Relaxed point defects in Zn5Te4S (R3m)

Each is one defect in a periodic cell, named by the atoms that it adds and removes. Nearby atoms may have rearranged, and its site needn't be the most stable one. Unless it was free, the lattice is the bulk crystal's, which may come from another functional.

One interstitial Te atom (S7Te29Zn35, charge -1, atomic moments summing to 0.6 μB), relaxed in r2SCAN:
71
Lattice="-8.4626 -7.3288 0 2.1156 -10.9932 0 -2.1156 1.2215 17.2316" pbc="T T T"
Te -2.107 -13.483 0.382
S -6.296 -15.646 0.597
S -4.951 -11.864 0.635
S 0.618 -11.728 0.642
S -1.932 -8.718 0.59
S -6.367 -8.536 0.55
S -0.213 -5.001 0.582
S -4.119 -5.706 0.662
Zn -4.385 -12.126 2.835
Zn 0.147 -12.099 2.848
Zn -6.346 -15.808 2.926
Zn -2.057 -8.573 2.918
Zn -6.345 -8.533 2.876
Zn -4.2 -5.056 2.86
Zn -0.045 -4.915 2.908
Te -2.122 -13.424 3.629
Te -6.389 -13.405 3.927
Te -4.223 -9.724 3.857
Te 0.034 -9.734 3.94
Te -2.1 -6.153 3.939
Te -6.385 -6.097 3.862
Te 0.021 -2.467 3.852
Zn -2.109 -13.43 6.346
Zn -6.354 -13.431 6.53
Zn -8.442 -9.773 6.473
Zn -4.221 -9.749 6.472
Zn 0.022 -9.747 6.544
Zn -6.36 -6.113 6.479
Zn -2.09 -6.119 6.541
Te -4.21 -14.648 7.375
Te -6.336 -10.983 7.423
Te -2.12 -11.008 7.376
Te -4.245 -7.321 7.422
Te -2.135 -3.642 7.372
Te -8.46 -7.34 7.453
Te 0.009 -7.321 7.494
Zn -4.205 -14.645 10.019
Zn -6.337 -11.006 10.05
Zn -2.128 -11.003 10.021
Zn -4.243 -7.352 10.045
Zn -2.129 -3.635 10.016
Zn -8.457 -7.334 10.092
Zn 0.025 -7.327 10.112
Te -2.12 -8.558 10.949
Te -4.228 -4.903 10.936
Te -6.31 -15.87 10.988
Te -8.489 -12.189 10.952
Te -4.235 -12.224 10.994
Te -6.352 -8.579 10.998
Te -2.144 -1.208 10.98
Zn -8.491 -12.183 13.583
Zn -6.357 -8.593 13.641
Zn -2.093 -8.561 13.581
Zn -8.423 -4.891 13.637
Zn -4.238 -4.934 13.569
Zn -2.139 -1.2 13.627
Zn -4.227 -12.234 13.662
Te -6.402 -13.41 14.53
Te -8.535 -9.757 14.543
Te -4.194 -9.771 14.548
Te 0.027 -9.732 14.539
Te -6.328 -6.174 14.546
Te -2.123 -6.125 14.524
Te -4.24 -2.518 14.544
Zn -8.102 -16.739 17.209
Zn -6.784 -12.831 17.153
Zn -3.54 -9.706 17.161
Zn -8.967 -9.614 17.213
Zn -6.226 -6.634 17.214
Zn -2.111 -6.142 17.185
Zn -4.498 -3.17 17.152

One interstitial Zn atom (S7Te28Zn36, charge +2), relaxed in r2SCAN:
71
Lattice="-8.4626 -7.3288 0 2.1156 -10.9932 0 -2.1156 1.2215 17.2316" pbc="T T T"
S -6.29 -15.775 0.57
S -0.162 -12.356 0.616
S -4.025 -12.289 0.611
S -2.047 -8.656 0.571
S -6.343 -8.552 0.571
S -0.122 -4.883 0.574
S -4.276 -4.667 0.614
Zn -2.117 -13.432 1.328
Zn -6.324 -15.867 2.927
Zn -2.115 -8.567 2.927
Zn -0.01 -4.872 2.93
Zn -4.253 -12.199 2.978
Zn 0.036 -12.192 2.985
Zn -6.339 -8.548 2.96
Zn -4.227 -4.915 2.98
Te -6.367 -13.429 3.831
Te 0.01 -9.752 3.836
Te -2.115 -6.122 3.83
Te -4.234 -9.763 3.853
Te -6.359 -6.109 3.855
Te 0.008 -2.445 3.854
Te -2.119 -13.433 4.022
Zn -6.361 -13.426 6.477
Zn -8.453 -9.766 6.502
Zn -4.24 -9.767 6.501
Zn 0.023 -9.764 6.481
Zn -6.339 -6.116 6.506
Zn -2.114 -6.127 6.477
Zn -2.113 -13.439 6.756
Te -4.275 -14.67 7.418
Te -6.352 -10.998 7.405
Te -2.113 -10.956 7.416
Te -8.467 -7.33 7.404
Te -4.233 -7.326 7.407
Te -0.004 -7.33 7.402
Te -2.09 -3.693 7.425
Zn -4.238 -14.668 10.046
Zn -6.338 -11.006 10.039
Zn -2.111 -10.98 10.046
Zn -8.457 -7.335 10.035
Zn -4.225 -7.335 10.041
Zn 0.005 -7.329 10.037
Zn -2.107 -3.676 10.055
Te -4.228 -12.222 10.949
Te -6.355 -15.89 10.96
Te -8.462 -12.219 10.964
Te -6.353 -8.561 10.952
Te -2.114 -8.545 10.969
Te -4.24 -4.892 10.955
Te -2.121 -1.223 10.951
Zn -6.393 -15.891 13.562
Zn -8.457 -12.237 13.569
Zn -4.232 -12.222 13.559
Zn -6.325 -8.521 13.557
Zn -2.127 -8.545 13.575
Zn -4.213 -4.878 13.564
Zn -2.088 -1.262 13.557
Te -6.35 -13.448 14.489
Te -8.442 -9.786 14.529
Te -4.24 -9.778 14.489
Te -0.029 -9.8 14.535
Te -6.354 -6.087 14.52
Te -2.119 -6.108 14.505
Te -4.236 -2.445 14.485
Zn -9.092 -9.497 16.999
Zn -6.262 -6.806 16.989
Zn -10.034 -5.707 17.007
Zn -6.407 -13.38 17.083
Zn -4.14 -9.742 17.087
Zn -2.103 -6.103 17.086
Zn -4.245 -2.517 17.083

S in place of one Zn atom (S8Te28Zn34, charge +2), relaxed in r2SCAN:
70
Lattice="-8.4626 -7.3288 0 2.1156 -10.9932 0 -2.1156 1.2215 17.2316" pbc="T T T"
S -6.423 -15.81 0.531
S -4.224 -12.351 0.538
S -0.13 -12.151 0.567
S -2.032 -8.562 0.565
S -0.034 -4.976 0.557
S -4.15 -4.818 0.581
S -5.867 -8.421 0.71
S -6.045 -8.472 2.721
Zn -6.426 -15.882 2.837
Zn -4.282 -12.316 2.848
Zn 0.015 -12.152 2.893
Zn -2.04 -8.51 2.881
Zn 0.014 -4.938 2.888
Zn -4.186 -4.777 2.914
Te -0.079 -2.517 3.84
Te -6.347 -13.482 3.88
Te -2.099 -13.336 3.888
Te -4.104 -9.867 3.869
Te 0.007 -9.758 3.896
Te -2.143 -6.1 3.852
Te -6.336 -5.966 3.86
Zn -6.354 -13.437 6.533
Zn -2.121 -13.422 6.536
Zn -8.482 -9.785 6.478
Zn 0.006 -9.759 6.541
Zn -6.353 -6.118 6.543
Zn -2.108 -6.098 6.497
Zn -4.258 -9.764 6.581
Te -4.245 -14.656 7.405
Te -6.378 -10.994 7.415
Te -2.128 -10.982 7.424
Te -8.475 -7.348 7.404
Te -4.233 -7.315 7.411
Te -0.014 -7.32 7.424
Te -2.137 -3.663 7.412
Zn -8.465 -7.337 10.046
Zn -2.117 -3.663 10.049
Zn -4.244 -14.677 10.051
Zn -6.352 -10.988 10.059
Zn -2.115 -10.998 10.071
Zn -4.246 -7.337 10.059
Zn 0.005 -7.334 10.059
Te -4.245 -12.228 10.949
Te -6.361 -15.897 10.988
Te -8.473 -12.219 10.957
Te -6.368 -8.55 10.993
Te -2.128 -8.55 10.953
Te -4.242 -4.889 10.954
Te -2.12 -1.224 10.986
Zn -6.332 -15.883 13.621
Zn -8.49 -12.204 13.568
Zn -4.246 -12.22 13.571
Zn -2.104 -8.552 13.562
Zn -6.332 -8.532 13.624
Zn -4.249 -4.916 13.572
Zn -2.149 -1.236 13.617
Te -6.373 -13.438 14.498
Te -8.475 -9.763 14.542
Te -4.236 -9.777 14.507
Te -2.132 -6.115 14.511
Te -4.257 -2.46 14.503
Te -0.008 -9.783 14.55
Te -6.353 -6.104 14.592
Zn -8.472 -10.449 17.028
Zn -0.642 -9.401 17.02
Zn -6.228 -13.481 17.091
Zn -4.274 -9.753 17.112
Zn -2.154 -6.11 17.145
Zn -4.257 -2.421 17.095
Zn -6.045 -5.962 17.215

S in place of one Zn atom (S8Te28Zn34, charge +1, atomic moments summing to 0.6 μB), relaxed in r2SCAN:
70
Lattice="-8.4626 -7.3288 0 2.1156 -10.9932 0 -2.1156 1.2215 17.2316" pbc="T T T"
S -5.626 -8.999 0.447
S -6.419 -15.802 0.58
S -4.167 -12.389 0.555
S -0.127 -12.164 0.602
S -1.955 -8.548 0.556
S -4.161 -4.945 0.594
S 0.032 -4.876 0.571
S -5.881 -8.778 2.461
Zn -6.386 -15.856 2.922
Zn -4.24 -12.359 2.874
Zn -0.017 -12.169 2.947
Zn -2.007 -8.473 2.877
Zn -0.022 -4.814 2.917
Zn -4.303 -4.905 2.953
Te -4.068 -9.884 3.814
Te -2.142 -6.08 3.844
Te -6.392 -13.411 3.854
Te -2.107 -13.437 3.883
Te -0.007 -9.75 3.907
Te -6.422 -6.055 3.916
Te -0.054 -2.411 3.888
Zn -6.375 -13.417 6.486
Zn -2.154 -13.421 6.521
Zn -8.535 -9.745 6.49
Zn -0.016 -9.748 6.537
Zn -2.134 -6.087 6.477
Zn -6.401 -6.044 6.523
Zn -4.307 -9.724 6.552
Te -6.415 -10.974 7.401
Te -2.171 -10.962 7.398
Te -8.502 -7.313 7.438
Te -4.274 -7.281 7.402
Te -0.035 -7.302 7.416
Te -2.169 -3.654 7.428
Te -4.281 -14.609 7.451
Zn -6.36 -10.982 10.043
Zn -2.135 -10.981 10.046
Zn -4.252 -7.316 10.04
Zn -0.015 -7.32 10.042
Zn -4.265 -14.644 10.085
Zn -8.485 -7.322 10.057
Zn -2.131 -3.643 10.051
Te -6.387 -15.881 10.996
Te -8.483 -12.209 10.952
Te -4.256 -12.196 10.989
Te -6.372 -8.541 10.962
Te -2.143 -8.536 10.962
Te -4.252 -4.87 10.954
Te -2.142 -1.203 10.994
Zn -6.35 -15.859 13.624
Zn -8.481 -12.222 13.566
Zn -4.254 -12.197 13.62
Zn -6.347 -8.546 13.579
Zn -2.113 -8.535 13.585
Zn -4.223 -4.878 13.566
Zn -2.143 -1.228 13.628
Te -6.372 -13.434 14.536
Te -8.469 -9.786 14.501
Te -4.248 -9.749 14.537
Te -6.34 -6.098 14.506
Te -2.128 -6.094 14.529
Te -4.26 -2.442 14.542
Te -0.012 -9.771 14.577
Zn -0.712 -9.359 17.044
Zn -6.189 -13.511 17.144
Zn -8.348 -10.098 17.098
Zn -5.994 -6.101 17.099
Zn -4.274 -9.801 17.167
Zn -2.073 -6.017 17.175
Zn -4.219 -2.509 17.157

Te in place of one Zn atom (S7Te29Zn34, charge +2), relaxed in r2SCAN:
70
Lattice="-8.4626 -7.3288 0 2.1156 -10.9932 0 -2.1156 1.2215 17.2316" pbc="T T T"
S -6.347 -15.881 0.55
S -2.124 -8.552 0.55
S -4.234 -4.887 0.548
S -0.001 -4.892 0.547
S -4.234 -12.211 0.556
S -0.002 -12.218 0.556
S -6.35 -8.552 0.551
Zn -6.335 -15.87 2.877
Zn -4.226 -12.213 2.884
Zn -0.002 -12.224 2.881
Zn -6.331 -8.55 2.88
Zn -2.126 -8.546 2.874
Zn -4.21 -4.876 2.872
Zn 0.004 -4.908 2.869
Te -6.349 -13.436 3.811
Te -2.122 -13.436 3.816
Te -4.234 -9.772 3.817
Te -0.008 -9.768 3.778
Te -6.335 -6.097 3.79
Te -2.12 -6.111 3.811
Te 0.001 -2.459 3.779
Zn -6.345 -13.433 6.411
Zn -2.116 -13.439 6.421
Zn -8.465 -9.886 6.377
Zn -4.221 -9.773 6.42
Zn -0.088 -9.71 6.37
Zn -2.111 -6.11 6.418
Zn -6.25 -6.048 6.389
Te -8.467 -7.33 7.043
Te -4.243 -14.642 7.379
Te -6.342 -10.997 7.369
Te -2.118 -10.998 7.372
Te -4.229 -7.339 7.377
Te 0.002 -7.319 7.377
Te -2.133 -3.672 7.378
Zn -4.154 -14.599 9.977
Zn -6.373 -11.105 9.959
Zn -2.161 -10.933 9.965
Te -8.426 -7.319 10.011
Zn -4.155 -7.298 9.973
Zn -0.076 -7.283 9.97
Zn -2.128 -3.76 9.974
Te -8.481 -12.21 10.989
Te -4.223 -12.187 10.986
Te -2.102 -8.549 10.987
Te -4.261 -4.907 10.985
Te -6.349 -15.627 11.097
Te -6.139 -8.706 11.095
Te -2.336 -1.359 11.087
Zn -8.477 -12.228 13.637
Zn -4.23 -12.211 13.64
Zn -2.115 -8.537 13.634
Zn -4.211 -4.886 13.636
Zn -6.343 -15.87 13.774
Zn -6.342 -8.556 13.777
Zn -2.125 -1.227 13.761
Te -6.356 -13.404 14.565
Te -8.472 -9.795 14.563
Te -4.21 -9.781 14.574
Te -0.023 -9.765 14.558
Te -6.333 -6.098 14.565
Te -2.123 -6.112 14.558
Te -4.265 -2.458 14.57
Zn -6.34 -13.431 17.223
Zn -8.457 -9.775 17.221
Zn -4.228 -9.774 17.229
Zn -10.575 -6.109 17.215
Zn -6.34 -6.108 17.227
Zn -2.118 -6.109 17.216
Zn -4.23 -2.452 17.226

Te in place of one Zn atom (S7Te29Zn34, charge +1, atomic moments summing to 0.6 μB), loosely relaxed in r2SCAN:
70
Lattice="-8.4626 -7.3288 0 2.1156 -10.9932 0 -2.1156 1.2215 17.2316" pbc="T T T"
Zn -2.107 -11.002 -0.001
S -6.353 -15.881 0.546
S -2.134 -8.55 0.539
S -4.228 -4.88 0.54
S -0.011 -4.91 0.543
S -4.237 -12.21 0.566
S -0.006 -12.227 0.558
S -6.354 -8.558 0.551
Zn -6.342 -15.876 2.873
Zn -4.233 -12.213 2.891
Zn -0.002 -12.23 2.882
Zn -6.339 -8.556 2.878
Zn -2.152 -8.535 2.857
Zn -4.198 -4.863 2.86
Zn -0.001 -4.934 2.861
Te -6.323 -6.092 3.75
Te -6.351 -13.445 3.829
Te -2.128 -13.432 3.838
Te -4.245 -9.774 3.837
Te -0.037 -9.76 3.752
Te -2.13 -6.112 3.836
Te -0.003 -2.489 3.769
Zn -6.36 -13.452 6.447
Zn -8.499 -9.925 6.374
Zn -0.138 -9.729 6.351
Zn -6.312 -6.088 6.353
Zn -2.14 -13.455 6.461
Zn -4.252 -9.777 6.458
Zn -2.161 -6.122 6.465
Te -8.532 -7.37 6.938
Te -4.269 -14.683 7.407
Te -6.372 -11.011 7.385
Te -2.148 -11.007 7.392
Te -4.284 -7.346 7.414
Te -0.03 -7.338 7.378
Te -2.159 -3.686 7.41
Te -7.975 -7.027 9.792
Zn -4.174 -14.594 10.037
Zn -6.356 -11.111 9.988
Zn -2.06 -10.973 10.012
Zn -4.171 -7.351 10.041
Zn -0.075 -7.267 9.981
Zn -2.151 -3.668 10.036
Te -8.497 -12.189 10.98
Te -4.183 -12.172 10.98
Te -2.072 -8.56 10.986
Te -4.258 -4.918 10.982
Te -2.137 -1.251 11
Te -6.378 -15.551 11.151
Te -6.124 -8.752 11.158
Zn -8.474 -12.225 13.623
Zn -4.221 -12.223 13.627
Zn -2.114 -8.548 13.624
Zn -4.229 -4.888 13.621
Zn -2.123 -1.227 13.626
Zn -6.372 -15.868 13.786
Zn -6.355 -8.577 13.804
Te -2.129 -6.117 14.543
Te -4.238 -2.454 14.55
Te -6.356 -13.396 14.584
Te -8.502 -9.793 14.575
Te -4.209 -9.793 14.587
Te -0.032 -9.791 14.568
Te -6.353 -6.102 14.571
Zn -6.341 -13.424 17.228
Zn -8.464 -9.783 17.222
Zn -6.346 -6.107 17.223
Zn -2.12 -6.114 17.196
Zn -4.232 -2.455 17.201
Zn -2.116 1.212 17.216

Zn in place of one S atom (S6Te28Zn36, charge -2), relaxed in r2SCAN:
70
Lattice="-8.4626 -7.3288 0 2.1156 -10.9932 0 -2.1156 1.2215 17.2316" pbc="T T T"
Zn -6.349 -11.088 0.13
Zn -6.175 -17.967 0.157
Zn -4.231 -7.395 0.273
S -0.187 -12.312 0.54
S -0.211 -5.003 0.529
S -6.38 -15.603 0.557
S -4.209 -12.294 0.565
Zn -6.909 -8.833 0.558
S -1.977 -8.699 0.561
S -4.251 -4.796 0.567
Zn -5.372 -7.999 2.335
Zn -0.029 -4.809 2.833
Zn -2.011 -1.269 2.822
Zn -6.3 -15.791 2.866
Zn -4.186 -12.226 2.881
Zn -2 -8.608 2.877
Zn -4.2 -4.804 2.887
Te -8.266 -9.678 3.658
Te -6.356 -13.369 3.839
Te 0.106 -9.797 3.812
Te -2.108 -6.125 3.814
Te -6.318 -6.035 3.838
Te -2.055 -13.386 3.87
Te -4.151 -9.78 3.85
Zn -8.453 -9.761 6.265
Zn 0.041 -9.783 6.422
Zn -2.112 -6.105 6.427
Zn -6.338 -13.405 6.456
Zn -2.102 -13.435 6.469
Zn -4.212 -9.765 6.463
Zn -6.338 -6.094 6.456
Te -4.239 -14.643 7.409
Te -6.368 -10.96 7.387
Te -2.099 -10.985 7.405
Te -8.453 -7.354 7.389
Te -4.235 -7.317 7.405
Te 0.003 -7.341 7.375
Te -2.09 -3.658 7.375
Zn -4.258 -14.675 10.042
Zn -6.373 -10.976 10.031
Zn -2.114 -11.013 10.04
Zn -8.478 -7.352 10.032
Zn 0.003 -7.373 10.013
Zn -4.263 -7.325 10.042
Zn -2.126 -3.676 10.027
Te -8.481 -12.258 10.924
Te -2.148 -8.559 10.936
Te -6.367 -15.912 11.008
Te -4.264 -12.22 10.957
Te -6.377 -8.546 11.018
Te -4.263 -4.892 11.005
Te -2.134 -1.242 10.998
Zn -8.506 -12.256 13.565
Zn -4.27 -12.233 13.618
Zn -2.157 -8.58 13.578
Zn -6.435 -8.58 13.696
Zn -8.52 -4.962 13.691
Zn -4.32 -4.941 13.691
Zn -2.125 -1.234 13.675
Te -6.394 -13.47 14.526
Te -4.287 -9.791 14.53
Te -2.165 -6.143 14.518
Te -4.284 -2.47 14.529
Te -8.521 -9.87 14.562
Te -0.098 -9.775 14.578
Te -6.43 -6.167 14.739
Zn -6.287 -13.38 17.207
Zn -4.233 -9.886 17.216
Zn -2.21 -6.095 17.21
Zn -4.347 -2.429 17.216

Zn in place of one S atom (S6Te28Zn36, charge -4), relaxed in r2SCAN:
70
Lattice="-8.4626 -7.3288 0 2.1156 -10.9932 0 -2.1156 1.2215 17.2316" pbc="T T T"
Zn -4.167 -14.582 0.042
Zn -0.021 -7.306 0.019
Zn -2.071 -11.103 0.051
Zn -2.223 -3.679 0.054
Zn -6.303 -10.743 0.478
Zn -4.328 -7.576 0.452
Zn -8.151 -7.227 0.482
S -6.34 -15.64 0.586
S -4.131 -12.258 0.616
S -0.112 -12.312 0.588
S -1.955 -8.686 0.574
S -0.216 -4.97 0.581
S -4.261 -4.803 0.583
Zn -6.337 -8.494 1.795
Zn -6.269 -15.827 2.899
Zn -4.175 -12.146 2.935
Zn -2.13 -8.639 2.89
Zn -4.308 -4.888 2.894
Zn -0.067 -4.833 2.881
Zn -2.074 -1.295 2.888
Te -6.364 -13.379 3.834
Te 0.039 -9.792 3.812
Te -8.372 -9.73 3.793
Te -4.323 -9.708 3.808
Te -6.367 -6.2 3.8
Te -2.158 -6.14 3.817
Te -2.114 -13.445 3.898
Zn -6.355 -13.393 6.43
Zn -8.484 -9.784 6.357
Zn -4.184 -9.804 6.372
Zn 0.038 -9.807 6.409
Zn -6.353 -6.053 6.369
Zn -2.147 -6.133 6.415
Zn -2.115 -13.445 6.484
Te -0.008 -7.35 7.345
Te -4.264 -14.629 7.419
Te -6.353 -10.966 7.4
Te -2.091 -11 7.418
Te -8.448 -7.344 7.404
Te -4.27 -7.34 7.361
Te -2.116 -3.69 7.392
Zn -4.243 -14.649 10.043
Zn -6.333 -10.99 10.03
Zn -2.089 -11.007 10.046
Zn 0.015 -7.365 9.972
Zn -8.455 -7.333 10.036
Zn -4.248 -7.329 9.975
Zn -2.092 -3.66 10.011
Te -8.455 -12.258 10.91
Te -2.139 -8.54 10.916
Te -4.223 -4.881 10.91
Te -6.358 -15.885 10.996
Te -4.23 -12.209 11
Te -6.347 -8.552 10.993
Te -2.107 -1.233 11.003
Zn -8.476 -12.23 13.573
Zn -2.128 -8.565 13.576
Zn -4.226 -4.866 13.57
Zn -4.238 -12.215 13.681
Zn -6.408 -8.518 13.686
Zn -8.464 -4.946 13.697
Zn -2.068 -1.193 13.7
Te -2.132 -6.123 14.526
Te -6.368 -13.452 14.558
Te -8.476 -9.852 14.567
Te -4.265 -9.764 14.564
Te -0.069 -9.737 14.58
Te -6.285 -6.067 14.568
Te -4.228 -2.435 14.556
Zn -8.486 -7.307 16.558

Zn in place of one S atom (S6Te28Zn36, charge +1, atomic moments summing to 0.5 μB), relaxed in r2SCAN:
70
Lattice="-8.4626 -7.3288 0 2.1156 -10.9932 0 -2.1156 1.2215 17.2316" pbc="T T T"
Zn -3.993 -7.159 0
S -6.442 -15.784 0.541
S -4.207 -12.316 0.548
S -0.137 -12.142 0.549
S -2.047 -8.559 0.544
S -0.079 -4.954 0.546
S -4.146 -4.804 0.547
Zn -5.732 -8.916 0.588
Zn -6.395 -15.864 2.875
Zn -4.218 -12.28 2.878
Zn -0.032 -12.159 2.886
Zn -2.068 -8.523 2.87
Zn -4.176 -4.867 2.877
Zn 0.004 -4.916 2.875
Zn -6.296 -8.569 3.231
Te -6.353 -13.432 3.826
Te -2.104 -13.442 3.84
Te -4.153 -9.823 3.828
Te -6.348 -6.059 3.771
Te -2.114 -6.108 3.838
Te -0.038 -2.448 3.771
Te -0.002 -9.76 3.861
Zn -8.467 -9.772 6.449
Zn -6.343 -6.097 6.449
Zn -6.347 -13.434 6.465
Zn -2.11 -13.438 6.474
Zn -4.208 -9.783 6.501
Zn 0.006 -9.767 6.495
Zn -2.105 -6.109 6.476
Te -4.239 -14.652 7.386
Te -6.356 -10.99 7.375
Te -2.106 -11.004 7.407
Te -8.46 -7.332 7.379
Te -4.238 -7.326 7.378
Te 0.001 -7.325 7.401
Te -2.119 -3.663 7.393
Zn -4.251 -14.669 10.029
Zn -6.34 -10.988 10.024
Zn -2.101 -11.002 10.042
Zn -8.457 -7.332 10.026
Zn -4.242 -7.331 10.027
Zn 0.01 -7.334 10.035
Zn -2.107 -3.652 10.035
Te -8.463 -12.216 10.945
Te -4.236 -12.219 10.942
Te -2.125 -8.55 10.938
Te -4.239 -4.881 10.934
Te -6.361 -15.894 10.984
Te -6.36 -8.551 10.972
Te -2.11 -1.217 10.985
Zn -6.325 -15.877 13.622
Zn -8.479 -12.211 13.566
Zn -4.243 -12.205 13.567
Zn -2.109 -8.55 13.556
Zn -6.353 -8.544 13.607
Zn -4.239 -4.896 13.556
Zn -2.107 -1.253 13.62
Te -6.363 -13.434 14.502
Te -4.241 -9.765 14.514
Te -2.133 -6.108 14.501
Te -4.252 -2.446 14.493
Te -8.463 -9.79 14.569
Te -0.002 -9.783 14.555
Te -6.343 -6.104 14.573
Zn -0.723 -9.336 17.008
Zn -6.223 -13.418 17.106
Zn -4.225 -2.449 17.109
Zn -8.52 -10.075 17.224
Zn -4.315 -9.78 17.151
Zn -2.168 -6.079 17.15

Zn in place of one S atom (S6Te28Zn36, charge -1, atomic moments summing to 0.5 μB), relaxed in r2SCAN:
70
Lattice="-8.4626 -7.3288 0 2.1156 -10.9932 0 -2.1156 1.2215 17.2316" pbc="T T T"
Zn -6.465 -11.233 -0.002
Zn 1.894 -10.893 0.017
Zn -4.219 -7.351 0.275
S -6.377 -15.815 0.544
Zn -6.828 -8.824 0.477
S -0.128 -5.02 0.549
S -4.263 -12.276 0.557
S -0.15 -12.213 0.563
S -2.001 -8.638 0.572
S -4.214 -4.754 0.586
Zn -5.382 -7.979 2.35
Zn -6.316 -15.831 2.862
Zn -4.209 -12.21 2.881
Zn -2.006 -8.593 2.901
Zn -4.192 -4.787 2.917
Zn -0.01 -4.812 2.881
Zn -2.016 -1.249 2.894
Te -8.259 -9.669 3.66
Te -6.349 -13.401 3.833
Te -4.169 -9.764 3.839
Te -2.102 -6.111 3.829
Te -6.316 -6.032 3.839
Te -2.072 -13.362 3.866
Te 0.089 -9.786 3.856
Zn -8.448 -9.768 6.271
Zn -6.334 -13.419 6.459
Zn -2.104 -13.431 6.48
Zn -4.226 -9.76 6.467
Zn 0.035 -9.776 6.475
Zn -6.338 -6.107 6.466
Zn -2.109 -6.1 6.456
Te -4.235 -14.653 7.408
Te -6.367 -10.971 7.382
Te -2.113 -10.983 7.407
Te -8.451 -7.362 7.391
Te -4.231 -7.318 7.407
Te 0.007 -7.33 7.4
Te -2.09 -3.649 7.374
Zn -4.247 -14.672 10.044
Zn -6.357 -10.976 10.029
Zn -2.119 -11.004 10.038
Zn 0.008 -7.361 10.036
Zn -8.459 -7.347 10.032
Zn -4.255 -7.321 10.041
Zn -2.122 -3.675 10.025
Te -8.471 -12.239 10.936
Te -2.142 -8.554 10.949
Te -6.356 -15.908 11.011
Te -4.256 -12.219 10.966
Te -6.364 -8.547 11.023
Te -4.255 -4.889 11.013
Te -2.127 -1.235 10.974
Zn -8.498 -12.256 13.565
Zn -4.261 -12.221 13.618
Zn -2.155 -8.562 13.583
Zn -2.128 -1.238 13.626
Zn -6.395 -8.545 13.686
Zn -8.479 -4.934 13.676
Zn -4.311 -4.935 13.69
Te -6.385 -13.457 14.532
Te -8.507 -9.839 14.533
Te -4.271 -9.781 14.547
Te -0.068 -9.783 14.548
Te -2.154 -6.133 14.535
Te -4.267 -2.456 14.535
Te -6.416 -6.146 14.75
Zn -6.297 -13.405 17.194
Zn -4.265 -9.797 17.214
Zn -2.138 -6.162 17.212
Zn -4.309 -2.403 17.189

Zn in place of one Te atom (S7Te27Zn36, charge +2), relaxed in r2SCAN:
70
Lattice="-8.4626 -7.3288 0 2.1156 -10.9932 0 -2.1156 1.2215 17.2316" pbc="T T T"
S -6.352 -15.873 0.542
S -4.24 -12.215 0.547
S -0.011 -12.222 0.537
S -6.35 -8.55 0.544
S -2.12 -8.548 0.525
S -0.014 -4.883 0.547
S -4.241 -4.892 0.551
Zn -0.046 -12.234 2.841
Zn -2.147 -8.525 2.829
Zn -6.349 -15.825 2.85
Zn -4.231 -12.223 2.857
Zn -6.306 -8.57 2.852
Zn -4.189 -4.871 2.857
Zn -0.008 -4.925 2.852
Te -6.358 -13.413 3.835
Te -2.137 -13.444 3.835
Te -4.218 -9.783 3.81
Te -0.001 -9.773 3.765
Te -6.367 -6.109 3.787
Te -2.123 -6.118 3.843
Te -0.012 -2.425 3.774
Zn -8.461 -10.034 6.332
Zn -0.191 -9.657 6.329
Zn -6.102 -5.949 6.344
Zn -2.13 -13.459 6.445
Zn -6.39 -13.383 6.444
Zn -4.184 -9.791 6.405
Zn -8.443 -7.326 6.357
Zn -2.135 -6.151 6.464
Te -4.296 -14.628 7.418
Te -2.077 -11.017 7.41
Te -6.318 -10.934 7.422
Te -4.263 -7.381 7.433
Te 0.014 -7.353 7.42
Te -2.122 -3.675 7.412
Zn -4.183 -14.651 10.058
Zn -6.358 -11.022 10.07
Zn -2.119 -10.96 10.052
Zn -4.212 -7.297 10.082
Zn -0.031 -7.344 10.062
Zn -2.077 -3.692 10.054
Zn -8.452 -7.32 10.681
Te -6.343 -15.804 11.001
Te -8.461 -12.235 10.98
Te -4.227 -12.211 10.965
Te -6.295 -8.581 11.017
Te -2.128 -8.55 10.992
Te -4.216 -4.872 10.983
Te -2.168 -1.25 10.985
Zn -8.462 -12.215 13.628
Zn -4.223 -12.22 13.624
Zn -2.104 -8.548 13.639
Zn -4.223 -4.89 13.633
Zn -6.348 -15.853 13.669
Zn -6.324 -8.566 13.686
Zn -2.13 -1.232 13.656
Te -6.353 -13.416 14.549
Te -8.473 -9.776 14.539
Te -4.212 -9.785 14.55
Te -0.003 -9.776 14.543
Te -6.351 -6.105 14.533
Te -2.116 -6.108 14.532
Te -4.245 -2.455 14.547
Zn -6.343 -13.428 17.18
Zn -8.46 -9.774 17.173
Zn -4.236 -9.778 17.174
Zn 0.003 -9.772 17.178
Zn -6.346 -6.105 17.166
Zn -2.116 -6.105 17.16
Zn -4.235 -2.45 17.179
